Relaxed structures from a DFT study of N on O's site next to a vacancy of La in LaAlO3 (R-3c)

They can include metastable forms, forms that only their symmetry keeps from distorting, and reference structures, such as a clean host or a free molecule. Many lattices were held, and may come from another functional. Learned potentials proposed many of the starting structures, and made any amorphous part.

A supercell with the defect (16 Al, 15 La, 1 N and 47 O atoms, charge +2), relaxed in HSE06:
79
Lattice="0 -6.1994 8.7408 -5.3688 3.0997 8.7408 -5.3688 -3.0997 -8.7408" pbc="T T T"
La -5.38 -2.969 -5.553
O -4.753 -4.751 -3.319
O -6.709 -2.549 -3.316
O -4.118 -2.124 -3.251
Al -5.31 -2.978 -2.102
O -6.592 -4.062 -1.172
La -8.093 -1.631 -1.079
La -2.65 -1.626 -1.139
O -5.594 -1.502 -1.092
La -5.38 -6.243 -0.997
O -4.006 -3.656 -0.977
O -6.851 -0.574 0.946
O -5.23 -7.747 1.082
O -6.789 -5.539 1.109
O -4.124 -5.268 1.137
La -5.325 -3.082 1.073
O -2.49 -3.09 1.115
O -4.151 -0.918 1.139
O -1.448 -0.619 1.083
O -7.947 -3.103 1.163
O -9.542 -1.019 1.271
Al -7.905 -1.451 2.133
Al -5.387 -6.182 2.196
Al -2.655 -1.541 2.18
O -6.47 -2.145 3.141
La -8.072 -4.824 3.182
La -2.682 -4.743 3.207
O -8.149 0.096 3.156
O -6.677 -7.073 3.255
O -3.99 -6.838 3.269
O -3.77 -2.528 3.302
O -1.037 -2.117 3.325
O -2.824 -0.021 3.29
La -5.416 0.055 3.317
O -5.632 -4.612 3.409
O -9.076 -2.352 3.817
Al -5.218 -2.977 4.238
Al -0.121 -3.307 4.402
Al -8.058 1.503 4.391
Al -2.671 1.524 4.366
N -9 -1.624 4.847
O -7.845 -6.124 5.433
O -2.576 -6.117 5.406
O -5.201 -1.555 5.416
La -5.317 -6.204 5.481
O -9.577 -4.164 5.526
O -1.499 -3.651 5.472
La -2.738 -1.503 5.471
O -6.701 0.817 5.47
O -4.042 0.896 5.494
O -4.304 -3.969 5.554
Al -5.442 -0.049 6.524
Al -2.708 -4.653 6.571
Al -8.229 -4.752 6.687
O -6.568 -5.135 7.456
O -1.209 -5.309 7.599
O -3.926 -0.691 7.63
O -3.899 -5.614 7.673
O -8.262 -3.166 7.664
O -2.829 -3.145 7.689
La -5.369 -3.032 7.674
O -6.586 -0.886 7.719
O -5.483 1.507 7.693
O -9.27 -5.696 7.78
Al -8.064 -1.547 8.649
Al -5.363 -6.181 8.714
Al -2.68 -1.58 8.732
Al -5.384 3.051 8.767
La -2.734 -4.708 9.789
O -5.249 -4.645 9.801
O -6.807 -2.449 9.829
O -4.093 -2.225 9.833
La -5.419 -0.03 9.759
La -8.033 -4.606 9.853
Al -5.377 -3.117 10.9
O -6.645 -3.933 12.013
O -3.966 -3.785 12.009
O -5.449 -1.518 11.952
La -5.429 -3.222 14.233

A supercell with the defect (16 Al, 15 La, 1 N and 47 O atoms, charge +2), relaxed in PBEsol:
79
Lattice="0 -6.1994 8.7408 -5.3688 3.0997 8.7408 -5.3688 -3.0997 -8.7408" pbc="T T T"
La -5.381 -2.969 -5.552
O -4.761 -4.718 -3.354
O -6.709 -2.542 -3.321
O -4.112 -2.103 -3.232
Al -5.309 -2.992 -2.111
O -6.594 -4.08 -1.189
La -8.091 -1.633 -1.072
La -2.65 -1.63 -1.134
O -5.61 -1.519 -1.074
La -5.377 -6.241 -1.007
O -4.008 -3.669 -0.979
O -6.855 -0.554 0.97
O -5.22 -7.742 1.074
O -6.787 -5.536 1.109
O -4.117 -5.264 1.142
O -7.934 -3.099 1.142
La -5.321 -3.082 1.072
O -2.488 -3.084 1.101
O -4.16 -0.919 1.15
O -1.455 -0.602 1.086
O -9.55 -1.021 1.271
Al -7.917 -1.469 2.142
Al -5.386 -6.18 2.197
Al -2.653 -1.543 2.184
O -6.472 -2.153 3.142
O -6.682 -7.082 3.243
La -8.072 -4.822 3.182
La -2.678 -4.742 3.21
O -8.179 0.081 3.18
O -3.988 -6.845 3.27
O -3.769 -2.547 3.299
O -1.049 -2.112 3.307
La -5.413 0.049 3.313
O -2.843 -0.027 3.302
O -5.637 -4.625 3.416
O -9.086 -2.381 3.768
Al -5.226 -2.985 4.246
Al -0.115 -3.291 4.402
Al -8.059 1.511 4.396
Al -2.671 1.527 4.368
N -8.984 -1.588 4.793
O -7.837 -6.114 5.421
O -2.562 -6.102 5.385
O -5.195 -1.546 5.408
La -5.317 -6.205 5.484
O -9.584 -4.155 5.538
O -1.504 -3.626 5.482
La -2.741 -1.499 5.469
O -6.701 0.823 5.477
O -4.042 0.909 5.507
O -4.309 -3.971 5.569
Al -5.436 -0.045 6.528
Al -2.707 -4.651 6.57
Al -8.217 -4.749 6.681
O -6.557 -5.144 7.462
O -1.2 -5.308 7.588
O -3.925 -0.693 7.624
O -3.889 -5.642 7.665
O -8.255 -3.173 7.675
O -2.841 -3.157 7.707
La -5.365 -3.031 7.682
O -6.578 -0.896 7.722
O -5.49 1.5 7.704
O -9.263 -5.709 7.776
Al -5.364 -6.181 8.714
Al -2.676 -1.578 8.73
Al -8.062 -1.549 8.656
Al -5.384 3.052 8.767
La -2.731 -4.703 9.79
O -5.232 -4.635 9.787
O -6.809 -2.448 9.836
O -4.094 -2.206 9.843
La -5.42 -0.033 9.761
La -8.039 -4.604 9.853
Al -5.377 -3.118 10.902
O -6.649 -3.962 12.001
O -3.967 -3.784 12.009
O -5.467 -1.531 11.966
La -5.425 -3.217 14.232

A supercell with the defect (16 Al, 15 La, 1 N and 47 O atoms, charge +2), relaxed in RPBE:
79
Lattice="0 -6.1994 8.7408 -5.3688 3.0997 8.7408 -5.3688 -3.0997 -8.7408" pbc="T T T"
La -5.382 -2.974 -5.543
O -4.738 -4.716 -3.346
O -6.705 -2.545 -3.325
O -4.109 -2.109 -3.231
Al -5.308 -2.992 -2.111
O -6.597 -4.077 -1.193
La -8.093 -1.629 -1.075
La -2.649 -1.628 -1.132
O -5.611 -1.517 -1.076
La -5.372 -6.236 -1.013
O -4.01 -3.674 -0.981
Al -0.016 -0.044 0.026
O -6.855 -0.56 0.977
O -5.228 -7.743 1.075
O -6.78 -5.526 1.106
O -4.113 -5.275 1.135
O -7.944 -3.099 1.142
La -5.328 -3.087 1.073
O -2.495 -3.091 1.114
O -4.162 -0.925 1.147
O -1.457 -0.611 1.079
O -9.549 -1.014 1.273
Al -7.923 -1.474 2.147
Al -5.387 -6.183 2.196
Al -2.657 -1.542 2.184
O -6.684 -7.081 3.244
La -8.071 -4.805 3.196
La -2.68 -4.733 3.215
O -6.492 -2.17 3.157
O -8.175 0.071 3.197
O -3.989 -6.848 3.271
O -3.781 -2.533 3.306
O -1.055 -2.11 3.314
La -5.418 0.041 3.314
O -2.841 -0.022 3.294
O -5.635 -4.627 3.421
O -9.081 -2.381 3.754
Al -5.236 -2.988 4.252
Al -0.107 -3.284 4.398
Al -8.059 1.512 4.398
Al -2.673 1.526 4.365
N -8.948 -1.605 4.807
O -7.836 -6.12 5.427
O -2.562 -6.102 5.388
O -5.229 -1.562 5.424
La -5.318 -6.207 5.484
O -9.564 -4.156 5.518
O -1.491 -3.627 5.483
La -2.744 -1.503 5.471
O -6.707 0.813 5.473
O -4.042 0.896 5.502
O -4.304 -3.972 5.565
Al -5.443 -0.046 6.526
Al -2.706 -4.65 6.572
Al -8.211 -4.743 6.675
O -6.558 -5.145 7.461
O -1.201 -5.306 7.588
O -8.233 -3.153 7.638
O -3.932 -0.694 7.625
O -3.89 -5.638 7.668
O -2.838 -3.153 7.701
La -5.381 -3.027 7.669
O -6.594 -0.88 7.715
O -5.479 1.508 7.697
O -9.262 -5.69 7.778
Al -5.363 -6.181 8.717
Al -2.679 -1.579 8.731
Al -8.062 -1.547 8.652
La -2.73 -4.696 9.792
O -5.236 -4.641 9.794
O -6.806 -2.449 9.826
O -4.09 -2.213 9.844
La -5.417 -0.032 9.764
La -8.04 -4.602 9.852
Al -5.376 -3.118 10.901
O -6.653 -3.957 12
O -3.973 -3.78 12.019
O -5.468 -1.523 11.96
La -5.423 -3.213 14.228

A supercell with the defect (16 Al, 15 La, 1 N and 47 O atoms, charge +2), relaxed in r2SCAN:
79
Lattice="0 -6.1994 8.7408 -5.3688 3.0997 8.7408 -5.3688 -3.0997 -8.7408" pbc="T T T"
La -5.382 -2.969 -5.546
O -4.79 -4.745 -3.32
O -6.701 -2.539 -3.318
O -4.11 -2.138 -3.253
Al -5.308 -2.986 -2.106
O -6.605 -4.039 -1.168
La -8.087 -1.625 -1.082
La -2.649 -1.624 -1.137
O -5.568 -1.5 -1.096
La -5.372 -6.235 -1.001
O -4.015 -3.678 -0.981
Al -0.015 -0.045 0.027
O -6.836 -0.602 0.958
O -5.248 -7.749 1.09
O -6.771 -5.521 1.104
O -4.108 -5.291 1.132
La -5.329 -3.083 1.074
O -2.514 -3.1 1.125
O -4.136 -0.907 1.13
O -1.435 -0.644 1.077
O -7.972 -3.11 1.168
O -9.532 -1.002 1.265
Al -7.916 -1.463 2.144
Al -5.384 -6.182 2.197
Al -2.654 -1.54 2.179
La -8.068 -4.802 3.194
La -2.683 -4.732 3.217
O -6.504 -2.176 3.164
O -8.134 0.092 3.162
O -6.683 -7.057 3.259
O -3.994 -6.85 3.273
O -3.797 -2.494 3.3
O -1.067 -2.131 3.329
La -5.413 0.045 3.318
O -2.803 -0.011 3.278
O -5.604 -4.615 3.403
O -9.115 -2.334 3.78
Al -5.228 -2.981 4.246
Al -0.108 -3.303 4.398
Al -8.055 1.504 4.393
Al -2.672 1.525 4.365
N -9.022 -1.586 4.825
O -7.86 -6.141 5.447
O -2.587 -6.132 5.42
O -5.225 -1.572 5.435
La -5.315 -6.213 5.483
O -9.545 -4.151 5.503
O -4.272 -3.966 5.539
O -1.476 -3.682 5.472
La -2.738 -1.512 5.475
O -6.695 0.812 5.464
O -4.035 0.868 5.488
Al -5.44 -0.049 6.526
Al -2.705 -4.653 6.573
Al -8.222 -4.745 6.683
O -6.577 -5.153 7.467
O -1.222 -5.317 7.608
O -3.94 -0.698 7.637
O -3.913 -5.585 7.677
O -8.237 -3.159 7.654
O -2.808 -3.132 7.674
La -5.371 -3.033 7.673
O -6.6 -0.864 7.721
O -5.463 1.516 7.682
O -9.283 -5.669 7.779
Al -5.36 -6.181 8.718
Al -2.68 -1.579 8.734
Al -8.062 -1.547 8.652
O -5.268 -4.654 9.816
La -2.731 -4.702 9.794
O -6.792 -2.441 9.824
O -4.077 -2.25 9.832
La -5.417 -0.028 9.759
La -8.031 -4.605 9.854
Al -5.374 -3.117 10.904
O -5.435 -1.515 11.944
O -6.655 -3.92 12.018
O -3.975 -3.789 12.021
La -5.424 -3.215 14.233
